Relaxed point defects in KLiCdO2 (C2/m)

Each is one defect in a periodic cell, named by the atoms that it adds and removes. Nearby atoms may have rearranged, and its site needn't be the most stable one. Unless it was free, the lattice is the bulk crystal's, which may come from another functional.

O in place of one K atom (Cd16K15Li16O33, charge -3), loosely relaxed in r2SCAN:
80
Lattice="4.5514 -6.9378 -7.3025 -4.5514 -6.9378 7.3025 -11.5839 0 0.0653" pbc="T T T"
O -4.384 -6.867 -6.857
O -1.856 -6.947 -5.658
Cd -3.516 -8.37 -5.403
Cd -3.451 -5.47 -5.328
Cd 2.538 -6.941 -5.016
Li -7.17 -8.674 -4.071
Li -7.17 -5.202 -4.06
O -5.214 -8.727 -4.008
O -5.207 -5.148 -3.99
Li -1.338 -6.947 -3.893
O 0.671 -6.94 -3.921
Li -5.646 -6.938 -3.377
O -7.599 -10.4 -3.162
Li -5.63 -10.431 -3.201
Li 0.167 -8.675 -3.166
Li 0.164 -5.205 -3.168
O -7.595 -3.476 -3.157
Li -5.625 -3.443 -3.204
O -7.594 -6.937 -3.132
O -1.719 -8.67 -2.997
O -1.732 -5.202 -3.018
Cd -3.731 -8.656 -2.272
Cd -9.541 -10.43 -2.212
Cd -3.731 -5.219 -2.249
Cd -9.537 -3.452 -2.196
Cd -9.51 -6.939 -2.041
O 0.885 -12.05 -1.581
O 0.906 -1.824 -1.557
O -4.624 -10.414 -1.266
O -4.618 -3.455 -1.252
O -4.635 -6.941 -1.225
O -10.356 -8.719 -1.14
K -6.897 -8.687 -1.05
O -10.368 -5.167 -1.14
K -6.9 -5.196 -1.051
K -1.175 -10.398 -1.018
K -1.172 -3.458 -1.035
K -6.843 -1.702 -0.959
K -6.849 -12.176 -0.938
K -1.178 -6.935 -0.884
K -10.443 -10.782 0.964
K -4.749 -8.69 1.007
K -4.764 -5.188 1.016
K -10.48 -3.213 0.992
K -4.576 -12.154 1.068
K -10.47 -6.953 1.112
K -4.577 -1.722 1.063
O -7.171 -6.939 1.203
O -1.255 -12.097 1.332
O -7.033 -10.512 1.307
O -7.077 -3.344 1.29
O -1.253 -1.783 1.33
O -1.135 -8.605 1.368
O -1.125 -5.269 1.368
Cd -2.089 -10.324 2.202
Cd -7.937 -8.757 2.16
Cd -7.939 -5.118 2.152
Cd -2.097 -3.555 2.197
Cd -2.136 -6.936 2.442
O -4.181 -6.938 3.019
O -4.036 -3.424 3.139
Li -6.046 -10.524 3.211
O -4.026 -10.45 3.154
Li -6.07 -6.937 3.235
Li -6.067 -3.329 3.209
Li -11.742 -8.668 3.278
O -9.804 -8.65 3.282
Li -11.746 -5.21 3.285
O -9.81 -5.223 3.273
O -6.446 -8.712 3.982
Li -4.472 -8.629 4.006
O -6.455 -5.153 3.966
Li -4.486 -5.239 3.993
Li -10.219 -6.934 4.135
O -12.21 -6.939 4.24
Cd -8.262 -8.646 5.115
Cd -8.266 -5.22 5.109
Cd -14.024 -6.933 5.637
O -9.227 -6.933 6.008
K -5.3 -6.944 6.69

O in place of one K atom (Cd16K15Li16O33, charge -2, atomic moments summing to 0.9 μB), loosely relaxed in r2SCAN:
80
Lattice="4.5514 -6.9378 -7.3025 -4.5514 -6.9378 7.3025 -11.5839 0 0.0653" pbc="T T T"
O -4.068 -6.917 -6.879
O -1.939 -6.94 -5.789
Cd -3.457 -8.482 -5.257
Cd -3.423 -5.376 -5.224
Cd 2.522 -6.941 -5.061
Li -7.191 -8.671 -4.082
Li -7.191 -5.208 -4.075
O -5.228 -8.714 -4.01
O 0.611 -6.938 -4.006
O -5.223 -5.163 -4.004
Li -1.371 -6.945 -3.947
Li -5.668 -6.938 -3.362
O -7.606 -10.398 -3.165
Li -5.638 -10.425 -3.195
Li 0.134 -8.673 -3.202
O -7.621 -6.938 -3.154
Li 0.131 -5.204 -3.203
O -7.604 -3.481 -3.162
Li -5.636 -3.451 -3.197
O -1.788 -8.656 -3.115
O -1.802 -5.216 -3.134
Cd -9.541 -10.403 -2.192
Cd -3.746 -8.654 -2.237
Cd -3.748 -5.22 -2.222
Cd -9.54 -3.473 -2.188
Cd -9.544 -6.936 -2.102
O -10.614 -12.073 -1.414
O -10.607 -1.803 -1.406
O -4.629 -10.409 -1.259
O -10.425 -8.692 -1.188
O -4.647 -6.94 -1.222
O -10.44 -5.184 -1.196
O -4.624 -3.462 -1.249
K -1.163 -3.477 -1.052
K -6.841 -12.138 -0.951
K -1.163 -10.393 -1.043
K -6.912 -8.666 -1.038
K -6.909 -5.211 -1.036
K -6.842 -1.732 -0.956
K -1.175 -6.936 -0.912
K -10.493 -10.647 1.007
K -4.747 -8.661 1.035
K -4.756 -5.211 1.043
K -10.509 -3.272 1.016
K -4.57 -12.124 1.052
K -10.476 -6.945 1.096
K -4.571 -1.754 1.05
O -7.122 -6.937 1.234
O -1.278 -12.087 1.295
O -7.014 -10.483 1.316
O -7.035 -3.38 1.312
O -1.277 -1.794 1.294
O -1.127 -8.613 1.357
O -1.125 -5.267 1.357
Cd -2.099 -10.322 2.209
Cd -7.92 -8.726 2.191
Cd -7.922 -5.147 2.188
Cd -2.102 -3.559 2.204
Cd -2.119 -6.939 2.417
O -4.134 -6.937 3.096
Li -6.028 -10.478 3.208
O -4.029 -10.428 3.183
Li -6.039 -3.382 3.212
O -4.03 -3.445 3.179
Li -11.746 -8.667 3.286
O -9.803 -8.66 3.279
Li -6.033 -6.936 3.275
Li -11.748 -5.212 3.289
O -9.806 -5.218 3.277
O -6.423 -8.699 4.028
Li -4.437 -8.629 4.048
O -6.425 -5.168 4.02
Li -4.442 -5.242 4.046
Li -10.217 -6.937 4.141
O -12.202 -6.939 4.243
Cd -8.267 -8.652 5.121
Cd -8.266 -5.22 5.119
Cd -14.004 -6.936 5.586
O -9.223 -6.936 6.025
K -5.411 -6.939 6.575

O in place of one Li atom (Cd16K16Li15O33, charge +1), loosely relaxed in r2SCAN:
80
Lattice="4.5514 -6.9378 -7.3025 -4.5514 -6.9378 7.3025 -11.5839 0 0.0653" pbc="T T T"
K -5.88 -6.837 -6.198
O -2.384 -6.923 -5.968
Cd 2.404 -6.926 -5.246
Cd -3.228 -5.129 -5.08
Cd -3.265 -8.605 -4.991
Li -7.412 -8.853 -4.188
O -5.14 -4.95 -4.158
O -5.463 -8.608 -4.054
O 0.609 -6.944 -4.07
Li -7.006 -5.175 -4.082
Li -1.392 -6.891 -4.022
O -7.273 -7.074 -3.35
O -7.648 -10.434 -3.184
O -1.845 -8.669 -3.204
Li 0.122 -8.718 -3.239
O -1.794 -5.184 -3.2
Li 0.16 -5.154 -3.246
O -7.578 -3.499 -3.155
Li -5.607 -3.384 -3.182
Li -5.714 -10.438 -3.092
O -5.905 -7.573 -3.049
Cd -3.878 -5.312 -2.275
Cd -9.55 -10.503 -2.182
Cd -9.621 -6.964 -2.169
Cd -9.509 -3.379 -2.166
Cd -3.655 -8.629 -1.98
O -4.726 -10.367 -1.345
O -10.379 -8.714 -1.264
O -4.691 -3.489 -1.283
O -10.507 -12.167 -1.224
O -10.274 -5.194 -1.234
O -10.495 -1.726 -1.208
K -6.931 -12.197 -0.992
K -1.08 -10.438 -0.989
K -1.174 -6.859 -0.969
K -6.964 -5.159 -0.984
K -1.201 -3.495 -1.027
K -6.935 -1.716 -0.975
K -7.009 -8.76 -0.893
O -3.906 -6.894 -0.793
K -4.695 -12.064 1.017
K -4.723 -5.203 1.039
K -10.446 -3.5 1.004
K -4.703 -1.765 1.024
K -10.414 -10.326 1.059
K -4.674 -8.649 1.103
K -10.46 -6.952 1.072
O -1.085 -12.174 1.346
O -6.854 -10.342 1.306
O -1.072 -8.692 1.307
O -6.937 -6.935 1.278
O -1.053 -5.232 1.303
O -7.124 -3.435 1.333
O -1.271 -1.786 1.309
Cd -2.014 -10.405 2.225
Cd -2.074 -6.967 2.162
Cd -7.893 -5.261 2.239
Cd -2.157 -3.61 2.156
Cd -7.842 -8.669 2.272
O -3.957 -10.395 3.221
O -3.983 -6.934 3.225
O -4.044 -3.482 3.208
Li -5.938 -10.384 3.264
Li -11.725 -8.658 3.279
O -9.764 -8.585 3.268
Li -5.954 -6.936 3.25
Li -11.752 -5.215 3.251
O -9.796 -5.152 3.275
Li -6.009 -3.498 3.258
O -6.371 -8.654 4.121
Li -4.412 -8.663 4.088
O -12.173 -6.94 4.148
Li -10.203 -6.906 4.121
O -6.387 -5.208 4.101
Li -4.44 -5.222 4.068
Cd -8.305 -8.674 5.149
Cd -14.098 -6.946 5.145
Cd -8.296 -5.201 5.125
O -9.192 -6.917 6.083
K -5.653 -6.974 6.269

O in place of one Li atom (Cd16K16Li15O33, charge -1), loosely relaxed in r2SCAN:
80
Lattice="4.5514 -6.9378 -7.3025 -4.5514 -6.9378 7.3025 -11.5839 0 0.0653" pbc="T T T"
O -2.384 -6.982 -6.049
K -5.92 -6.936 -6.043
Cd -3.121 -5.183 -5.158
Cd -3.276 -8.734 -5.124
Cd 2.458 -7.01 -5.06
O -5.183 -4.773 -4.577
O -5.198 -8.904 -4.163
Li -1.424 -6.974 -4.053
O 0.499 -6.952 -4.089
Li -7.057 -8.62 -3.826
Li -7.162 -5.38 -3.778
O -5.35 -5.779 -3.468
O -1.841 -5.193 -3.259
Li -5.604 -10.491 -3.204
O -1.885 -8.693 -3.245
Li 0.072 -8.691 -3.228
Li 0.101 -5.215 -3.225
Li -5.603 -3.467 -3.209
O -7.598 -10.413 -3.105
O -7.827 -7.037 -3.095
O -7.592 -3.55 -3.097
Cd -3.941 -8.493 -2.312
Cd -9.557 -10.38 -2.145
Cd -9.694 -6.949 -2.087
Cd -3.659 -5.283 -2.074
Cd -9.531 -3.524 -2.088
O -4.627 -10.389 -1.344
O -4.616 -3.488 -1.317
O -10.479 -12.126 -1.233
O -10.617 -8.711 -1.25
O -10.586 -5.198 -1.194
O -10.423 -1.757 -1.194
K -6.862 -12.145 -1.002
K -1.342 -10.354 -1.045
K -6.868 -8.671 -0.958
K -6.772 -5.33 -1.016
K -1.159 -3.477 -1.015
K -6.891 -1.788 -0.993
K -1.224 -7.016 -0.929
O -3.99 -6.974 -0.769
K -10.622 -10.305 0.898
K -4.547 -12.153 0.996
K -4.645 -1.757 1.018
O -1.378 -12.199 1.148
K -4.577 -8.745 1.074
K -10.525 -6.931 1.107
K -4.631 -5.201 1.122
K -10.527 -3.486 1.072
O -1.243 -1.75 1.16
O -6.806 -10.343 1.292
O -6.943 -6.97 1.286
O -6.874 -3.529 1.271
O -1.143 -8.699 1.405
O -1.123 -5.215 1.391
Cd -7.866 -8.7 2.234
Cd -7.86 -5.221 2.197
Cd -2.023 -3.435 2.249
Cd -2.009 -10.491 2.282
Cd -2.089 -6.953 2.252
Li -5.907 -10.376 3.235
O -9.779 -5.272 3.23
Li -5.957 -3.491 3.223
O -3.983 -3.474 3.223
O -3.96 -10.42 3.277
Li -11.748 -8.698 3.302
O -9.777 -8.648 3.256
Li -5.934 -6.96 3.255
O -3.985 -6.949 3.289
Li -11.763 -5.228 3.296
O -6.351 -8.678 4.102
Li -4.372 -8.68 4.126
Li -10.194 -6.96 4.128
O -6.366 -5.221 4.069
Li -4.404 -5.207 4.125
O -12.155 -6.962 4.196
Cd -8.264 -8.664 5.118
Cd -8.284 -5.214 5.082
Cd -14.072 -6.934 5.227
O -9.21 -6.941 6.025
K -5.632 -6.936 6.313

O in place of one Li atom (Cd16K16Li15O33, charge -3), loosely relaxed in r2SCAN:
80
Lattice="4.5514 -6.9378 -7.3025 -4.5514 -6.9378 7.3025 -11.5839 0 0.0653" pbc="T T T"
K -5.85 -6.945 -6.094
O -2.464 -6.935 -6.142
Cd 2.481 -6.934 -5.119
Cd -3.351 -8.609 -4.964
Cd -3.354 -5.264 -4.958
O -5.375 -9.089 -4.424
O -5.387 -4.79 -4.447
O 0.536 -6.938 -4.026
Li -7.006 -8.618 -3.822
Li -1.713 -6.935 -3.754
Li -6.997 -5.265 -3.806
O -3.736 -6.936 -3.458
Li -5.639 -10.485 -3.265
Li 0.139 -8.697 -3.267
Li 0.14 -5.176 -3.264
Li -5.636 -3.399 -3.274
O -7.67 -6.938 -3.22
O -7.644 -10.395 -3.113
O -1.713 -8.831 -3.084
O -1.712 -5.041 -3.082
O -7.642 -3.485 -3.111
Cd -9.585 -10.468 -2.168
Cd -9.555 -6.933 -2.177
Cd -9.584 -3.403 -2.167
Cd -3.75 -8.528 -2.065
Cd -3.741 -5.347 -2.05
O -10.551 -12.179 -1.287
O -4.719 -10.324 -1.323
O -4.718 -3.555 -1.327
O -10.545 -1.691 -1.291
O -10.337 -8.68 -1.191
O -10.339 -5.191 -1.189
K -0.981 -6.943 -1.082
K -1.177 -10.398 -1.027
K -7.006 -8.719 -0.977
K -7.006 -5.153 -0.969
K -1.17 -3.471 -1.025
K -6.936 -12.149 -0.931
K -6.935 -1.732 -0.93
O -3.554 -6.94 -0.338
O -1.71 -12.138 0.933
K -10.492 -10.279 0.946
K -10.502 -3.585 0.952
O -1.648 -1.738 0.961
K -4.687 -12.202 1.103
K -4.776 -8.823 1.098
K -4.78 -5.058 1.099
K -4.691 -1.668 1.1
K -10.476 -6.935 1.154
O -7.034 -6.936 1.247
O -6.941 -10.422 1.343
O -6.935 -3.455 1.343
O -1.037 -8.659 1.399
O -1.04 -5.222 1.4
Cd -2.354 -6.943 1.71
Cd -1.987 -10.432 2.214
Cd -1.992 -3.45 2.213
Cd -7.896 -8.71 2.251
Cd -7.898 -5.159 2.253
O -3.965 -10.368 3.209
Li -5.988 -6.936 3.224
O -4.027 -6.935 3.16
O -3.965 -3.504 3.205
Li -5.971 -10.401 3.268
Li -11.803 -8.578 3.301
O -9.777 -8.582 3.299
Li -11.805 -5.301 3.303
O -9.777 -5.3 3.304
Li -5.972 -3.472 3.266
O -6.403 -8.642 4.083
Li -4.44 -8.646 4.069
O -6.403 -5.231 4.085
Li -4.442 -5.226 4.07
Li -10.186 -6.94 4.214
O -12.1 -6.94 4.292
Cd -14.102 -6.935 5.002
Cd -8.307 -8.714 5.161
Cd -8.304 -5.168 5.169
O -9.178 -6.941 6.071
K -5.691 -6.942 6.268

O in place of one Li atom (Cd16K16Li15O33, charge -2, atomic moments summing to 0.9 μB), loosely relaxed in r2SCAN:
80
Lattice="4.5514 -6.9378 -7.3025 -4.5514 -6.9378 7.3025 -11.5839 0 0.0653" pbc="T T T"
O -2.272 -6.939 -6.135
K -5.939 -6.93 -5.989
Cd -3.261 -8.635 -5.123
Cd -3.26 -5.243 -5.121
Cd 2.499 -6.928 -5.046
O -5.229 -9.164 -4.272
O -5.226 -4.703 -4.279
O 0.538 -6.939 -4.061
Li -1.482 -6.938 -3.982
Li -7.029 -8.638 -3.888
O -4.258 -6.943 -3.921
Li -6.993 -5.241 -3.826
Li -5.641 -10.555 -3.163
O -1.821 -8.725 -3.193
Li 0.094 -8.672 -3.208
O -1.824 -5.152 -3.19
Li 0.093 -5.206 -3.21
Li -5.634 -3.314 -3.169
O -7.62 -10.407 -3.079
O -7.67 -6.93 -3.128
O -7.617 -3.473 -3.081
Cd -3.927 -8.532 -2.317
Cd -3.934 -5.346 -2.317
Cd -9.563 -10.395 -2.112
Cd -9.594 -6.938 -2.122
Cd -9.563 -3.482 -2.117
O -4.654 -10.381 -1.317
O -4.654 -3.489 -1.316
O -10.511 -12.13 -1.225
O -10.522 -8.67 -1.212
O -10.521 -5.204 -1.211
O -10.508 -1.747 -1.228
K -6.883 -12.132 -0.962
K -1.274 -10.335 -1.029
K -6.863 -8.623 -0.969
K -1.302 -6.938 -0.967
K -1.268 -3.546 -1.026
K -6.886 -1.742 -0.965
K -6.866 -5.245 -0.945
O -4.098 -6.942 -0.789
K -4.633 -12.158 1.048
K -10.571 -10.354 0.984
K -10.565 -3.522 0.985
O -1.323 -12.152 1.139
K -4.633 -8.723 1.071
K -10.526 -6.935 1.08
K -4.629 -5.156 1.07
K -4.641 -1.712 1.054
O -1.229 -1.718 1.218
O -6.892 -10.386 1.293
O -7.028 -6.939 1.309
O -6.896 -3.493 1.293
O -1.143 -8.675 1.392
O -1.147 -5.202 1.388
Cd -7.904 -8.724 2.224
Cd -2.121 -6.939 2.232
Cd -7.904 -5.157 2.234
Cd -2.018 -10.465 2.271
Cd -2.022 -3.415 2.27
Li -5.966 -10.416 3.24
O -3.973 -10.407 3.244
Li -5.983 -6.939 3.23
Li -5.966 -3.462 3.24
O -3.975 -3.471 3.243
Li -11.771 -8.649 3.296
O -9.802 -8.568 3.27
O -4.011 -6.939 3.27
O -9.805 -5.303 3.274
Li -11.772 -5.225 3.299
O -6.375 -8.67 4.081
Li -4.424 -8.675 4.112
O -6.377 -5.208 4.082
Li -4.426 -5.204 4.114
O -12.192 -6.938 4.205
Li -10.203 -6.937 4.154
Cd -8.276 -8.679 5.115
Cd -8.275 -5.196 5.121
Cd -14.106 -6.937 5.225
O -9.156 -6.94 6.053
K -5.657 -6.946 6.322

O in place of one Cd atom (Cd15K16Li16O33, charge +2), loosely relaxed in r2SCAN:
80
Lattice="4.5514 -6.9378 -7.3025 -4.5514 -6.9378 7.3025 -11.5839 0 0.0653" pbc="T T T"
K -5.956 -6.938 -6.164
O -2.403 -6.936 -5.968
Cd -3.265 -8.696 -5.073
Cd -3.268 -5.178 -5.073
Cd 2.508 -6.943 -4.759
O 0.426 -6.943 -4.327
O -5.178 -8.698 -4.058
Li -1.471 -6.935 -4.081
O -5.18 -5.177 -4.058
Li -7.153 -8.678 -4.03
Li -7.158 -5.198 -4.03
Li 0.173 -8.549 -3.329
O -7.398 -6.937 -3.268
Li 0.173 -5.332 -3.328
O -1.791 -8.666 -3.167
Li -5.513 -6.935 -3.209
O -1.792 -5.212 -3.164
O -7.6 -10.375 -3.149
Li -5.635 -10.407 -3.14
O -7.602 -3.5 -3.149
Li -5.639 -3.468 -3.14
Cd -9.501 -10.475 -2.203
Cd -3.729 -8.683 -2.175
Cd -3.728 -5.176 -2.174
Cd -9.501 -3.398 -2.198
O -9.796 -6.929 -1.985
O -10.283 -8.125 -1.352
O -4.649 -10.405 -1.274
O -4.622 -6.931 -1.275
O -10.278 -5.737 -1.34
O -4.649 -3.459 -1.271
O -10.473 -12.058 -1.177
O -10.472 -1.814 -1.175
K -6.904 -12.13 -0.952
K -1.194 -10.464 -1.006
K -7.046 -8.541 -1.042
K -1.238 -6.937 -0.967
K -7.058 -5.345 -1.039
K -1.187 -3.414 -1.005
K -6.903 -1.753 -0.95
K -4.616 -12.144 0.979
K -4.723 -8.672 1.003
K -4.729 -5.198 1.001
K -4.615 -1.734 0.977
K -10.5 -10.453 1.144
K -10.49 -3.422 1.146
K -10.472 -6.939 1.173
O -1.182 -12.18 1.348
O -6.896 -10.392 1.338
O -1.115 -8.67 1.294
O -6.94 -6.94 1.345
O -1.111 -5.209 1.293
O -6.907 -3.488 1.337
O -1.178 -1.699 1.347
Cd -2.073 -10.408 2.167
Cd -7.858 -8.68 2.24
Cd -2.071 -6.938 2.229
Cd -7.86 -5.202 2.244
Cd -2.072 -3.471 2.164
O -3.949 -10.46 3.307
Li -5.925 -10.425 3.267
Li -11.755 -8.678 3.302
O -9.791 -8.677 3.256
Li -5.96 -6.939 3.273
O -3.977 -6.94 3.28
Li -11.754 -5.197 3.303
O -9.793 -5.202 3.26
Li -5.928 -3.453 3.269
O -3.95 -3.421 3.305
O -6.371 -8.684 4.116
Li -4.441 -8.669 4.091
O -6.372 -5.195 4.117
Li -4.442 -5.21 4.09
O -12.216 -6.938 4.178
Li -10.228 -6.939 4.153
Cd -8.306 -8.654 5.101
Cd -8.309 -5.215 5.105
Cd -14.142 -6.938 5.226
O -9.246 -6.938 6.011
K -5.766 -6.938 6.415

O in place of one Cd atom (Cd15K16Li16O33, charge -2), loosely relaxed in r2SCAN:
80
Lattice="4.5514 -6.9378 -7.3025 -4.5514 -6.9378 7.3025 -11.5839 0 0.0653" pbc="T T T"
K -6.007 -6.982 -6.148
O -2.379 -7.003 -6.057
Cd -3.241 -8.758 -5.103
Cd -3.256 -5.303 -5.079
Cd 2.515 -6.981 -4.819
O 0.484 -7.019 -4.204
O -5.155 -8.745 -4.073
Li -1.369 -7.012 -4.082
Li -7.133 -5.208 -4.06
O -5.144 -5.173 -4.06
Li -7.086 -8.692 -3.799
O -7.389 -6.918 -3.351
O -7.616 -10.447 -3.164
O -1.827 -8.731 -3.231
Li 0.22 -8.656 -3.157
Li -5.551 -6.945 -3.219
Li 0.293 -5.394 -3.217
O -1.738 -5.283 -3.196
O -7.547 -3.48 -3.187
Li -5.586 -3.458 -3.238
Li -5.625 -10.446 -3.139
Cd -3.75 -8.706 -2.199
Cd -3.634 -5.174 -2.199
Cd -9.551 -10.424 -2.124
Cd -9.44 -3.456 -2.109
O -4.546 -10.502 -1.291
O -4.503 -6.905 -1.268
O -4.589 -3.456 -1.303
O -10.447 -12.222 -1.219
O -10.679 -8.885 -1.207
K -8.582 -7.453 -1.174
O -10.483 -1.783 -1.217
K -1.095 -7.086 -1.062
O -10.613 -5.329 -1.149
K -6.713 -5.163 -1.075
K -6.877 -12 -0.962
K -1.212 -10.5 -1.035
K -1.128 -3.496 -1.043
K -6.835 -1.727 -0.973
O -9.278 -5.013 -0.452
K -4.956 -8.705 0.736
K -4.571 -12.244 1.007
K -10.535 -10.455 1.041
K -4.556 -1.769 1.029
K -10.566 -6.913 1.109
K -4.638 -5.257 1.071
K -10.598 -3.404 1.146
O -1.32 -1.727 1.16
O -1.199 -12.186 1.286
O -1.126 -8.706 1.333
O -6.954 -6.969 1.326
O -1.182 -5.246 1.337
O -6.779 -3.507 1.307
O -6.842 -10.509 1.39
Cd -7.929 -5.183 2.064
Cd -2.084 -10.446 2.202
Cd -7.836 -8.76 2.164
Cd -2.121 -6.999 2.194
Cd -2.051 -3.443 2.213
Li -5.876 -10.505 3.235
O -9.755 -8.673 3.207
Li -5.966 -6.983 3.201
O -3.997 -7.001 3.231
O -9.793 -5.222 3.23
O -3.966 -3.556 3.217
Li -5.901 -3.521 3.224
O -3.924 -10.507 3.33
Li -11.739 -8.702 3.259
Li -11.789 -5.236 3.291
Li -4.397 -8.727 4.047
O -6.338 -5.265 4.045
O -6.348 -8.736 4.068
O -12.156 -6.979 4.143
Li -10.206 -6.951 4.107
Li -4.391 -5.269 4.093
Cd -8.25 -5.28 5.008
Cd -8.252 -8.655 5.065
Cd -14.062 -6.991 5.184
O -9.227 -6.96 5.983
K -5.691 -6.964 6.328

O in place of one Cd atom (Cd15K16Li16O33, charge -4), relaxed in r2SCAN:
80
Lattice="4.5514 -6.9378 -7.3025 -4.5514 -6.9378 7.3025 -11.5839 0 0.0653" pbc="T T T"
O -2.437 -7.001 -6.193
K -6.155 -6.822 -6.147
Cd -3.231 -8.725 -5.181
Cd -3.24 -5.235 -5.229
Li -7.069 -8.758 -4.275
Cd 2.456 -6.795 -4.332
O 0.383 -7.026 -4.162
O -5.085 -8.843 -4.143
O -5.07 -5.134 -4.083
Li -1.43 -7.006 -4.012
O -7.131 -7.08 -3.709
Li -5.404 -6.972 -3.471
O -1.902 -5.264 -3.382
Li -5.591 -3.431 -3.413
Li -7.28 -5.261 -3.308
O -7.426 -3.333 -3.283
Li -5.65 -10.441 -3.188
O -1.857 -8.706 -3.197
O -7.597 -10.421 -3.132
Li 0.213 -8.6 -3.049
Li 0.042 -5.374 -3.042
Cd -3.767 -8.71 -2.213
Cd -3.695 -5.2 -2.228
Cd -9.517 -10.416 -2.041
O -8.564 -5.694 -1.97
Cd -9.653 -3.865 -1.957
O -4.67 -10.44 -1.297
K -7.25 -8.14 -1.326
O -10.475 -12.214 -1.16
O -10.595 -8.848 -1.158
O -4.559 -6.939 -1.246
O 0.275 -5.025 -1.19
O -4.432 -3.432 -1.188
O -10.325 -1.863 -1.21
K -6.939 -1.802 -1.091
K -6.836 -12.107 -1.016
K -1.224 -10.441 -0.962
K -1.482 -3.364 -0.9
K -1.196 -7.035 -0.846
K -6.533 -5.047 -0.758
K -9.847 -6.735 0.069
K -4.712 -8.789 0.955
K -10.689 -3.572 1.026
K -4.593 -1.655 1.027
K -4.501 -12.217 1.094
O -1.709 -12.244 1.085
K -10.603 -10.391 1.11
O -6.931 -10.403 1.167
K -4.419 -5.245 1.206
O -1.258 -8.756 1.304
O -6.843 -6.903 1.342
O -1.189 -1.752 1.281
O -6.72 -3.527 1.398
O -1.496 -5.18 1.474
Cd -7.798 -8.694 2.115
Cd -2.087 -7.065 2.296
Cd -7.821 -5.19 2.262
Cd -2.156 -3.288 2.332
Cd -2.003 -10.549 2.394
O -9.712 -8.614 3.138
O -4.016 -10.441 3.225
Li -11.709 -8.63 3.161
Li -11.87 -5.211 3.225
O -9.774 -5.193 3.204
Li -5.894 -10.469 3.292
Li -5.909 -6.993 3.292
Li -5.898 -3.47 3.298
O -4.002 -6.994 3.351
O -4.019 -3.537 3.361
Li -10.234 -6.905 3.884
O -6.384 -8.716 4.061
O -6.373 -5.258 4.149
Li -4.331 -8.79 4.162
O -12.148 -6.926 4.165
Li -4.403 -5.259 4.225
Cd -8.334 -8.622 5.007
Cd -8.3 -5.233 5.128
Cd -14.066 -7.01 5.258
O -9.218 -6.956 6.034
K -5.826 -7.019 6.428

O in place of one Cd atom (Cd15K16Li16O33, charge +1, atomic moments summing to 0.9 μB), loosely relaxed in r2SCAN:
80
Lattice="4.5514 -6.9378 -7.3025 -4.5514 -6.9378 7.3025 -11.5839 0 0.0653" pbc="T T T"
K -5.955 -6.938 -6.163
O -2.42 -6.939 -5.996
Cd -3.269 -8.687 -5.064
Cd -3.27 -5.191 -5.063
Cd 2.495 -6.938 -4.767
O 0.418 -6.939 -4.339
O -5.191 -8.703 -4.062
Li -1.467 -6.937 -4.09
O -5.192 -5.174 -4.06
Li -7.153 -8.673 -4.025
Li -7.155 -5.202 -4.024
Li 0.175 -8.533 -3.334
O -7.409 -6.938 -3.255
Li 0.176 -5.344 -3.334
O -1.785 -8.665 -3.158
Li -5.525 -6.937 -3.206
O -1.785 -5.211 -3.157
O -7.603 -10.374 -3.139
Li -5.629 -10.405 -3.142
O -7.604 -3.5 -3.139
Li -5.632 -3.471 -3.141
Cd -9.509 -10.449 -2.212
Cd -3.733 -8.683 -2.186
Cd -3.732 -5.189 -2.185
Cd -9.51 -3.425 -2.208
O -9.761 -6.932 -1.965
O -4.646 -10.413 -1.27
O -10.27 -8.135 -1.341
O -4.63 -6.937 -1.265
O -10.267 -5.731 -1.334
O -4.645 -3.46 -1.269
O -10.455 -12.052 -1.187
O -10.455 -1.822 -1.185
K -1.191 -10.46 -1.012
K -7.033 -8.537 -1.029
K -1.226 -6.936 -0.983
K -7.042 -5.343 -1.028
K -1.189 -3.418 -1.012
K -6.892 -12.127 -0.945
K -6.891 -1.752 -0.946
K -4.639 -12.156 0.982
K -4.743 -8.679 0.998
K -4.746 -5.196 0.998
K -4.638 -1.72 0.98
K -10.491 -3.417 1.148
K -10.495 -10.461 1.15
K -10.476 -6.938 1.17
O -1.169 -12.172 1.344
O -6.904 -10.395 1.335
O -1.122 -8.675 1.297
O -1.121 -5.202 1.297
O -6.909 -3.484 1.333
O -1.169 -1.706 1.343
O -6.949 -6.939 1.352
Cd -2.069 -10.424 2.175
Cd -2.07 -6.938 2.233
Cd -2.069 -3.454 2.174
Cd -7.856 -8.686 2.252
Cd -7.857 -5.193 2.254
O -3.948 -10.458 3.302
Li -5.932 -10.431 3.27
Li -11.757 -8.682 3.308
O -9.802 -8.676 3.25
Li -5.965 -6.938 3.277
O -3.973 -6.938 3.276
Li -11.756 -5.194 3.308
O -9.802 -5.201 3.251
Li -5.933 -3.445 3.272
O -3.948 -3.419 3.301
O -6.359 -8.682 4.123
Li -4.438 -8.67 4.084
Li -10.222 -6.938 4.149
O -6.36 -5.193 4.123
Li -4.438 -5.206 4.083
O -12.216 -6.937 4.18
Cd -8.306 -8.66 5.087
Cd -8.307 -5.212 5.088
Cd -14.141 -6.938 5.215
O -9.238 -6.937 6.003
K -5.764 -6.937 6.426
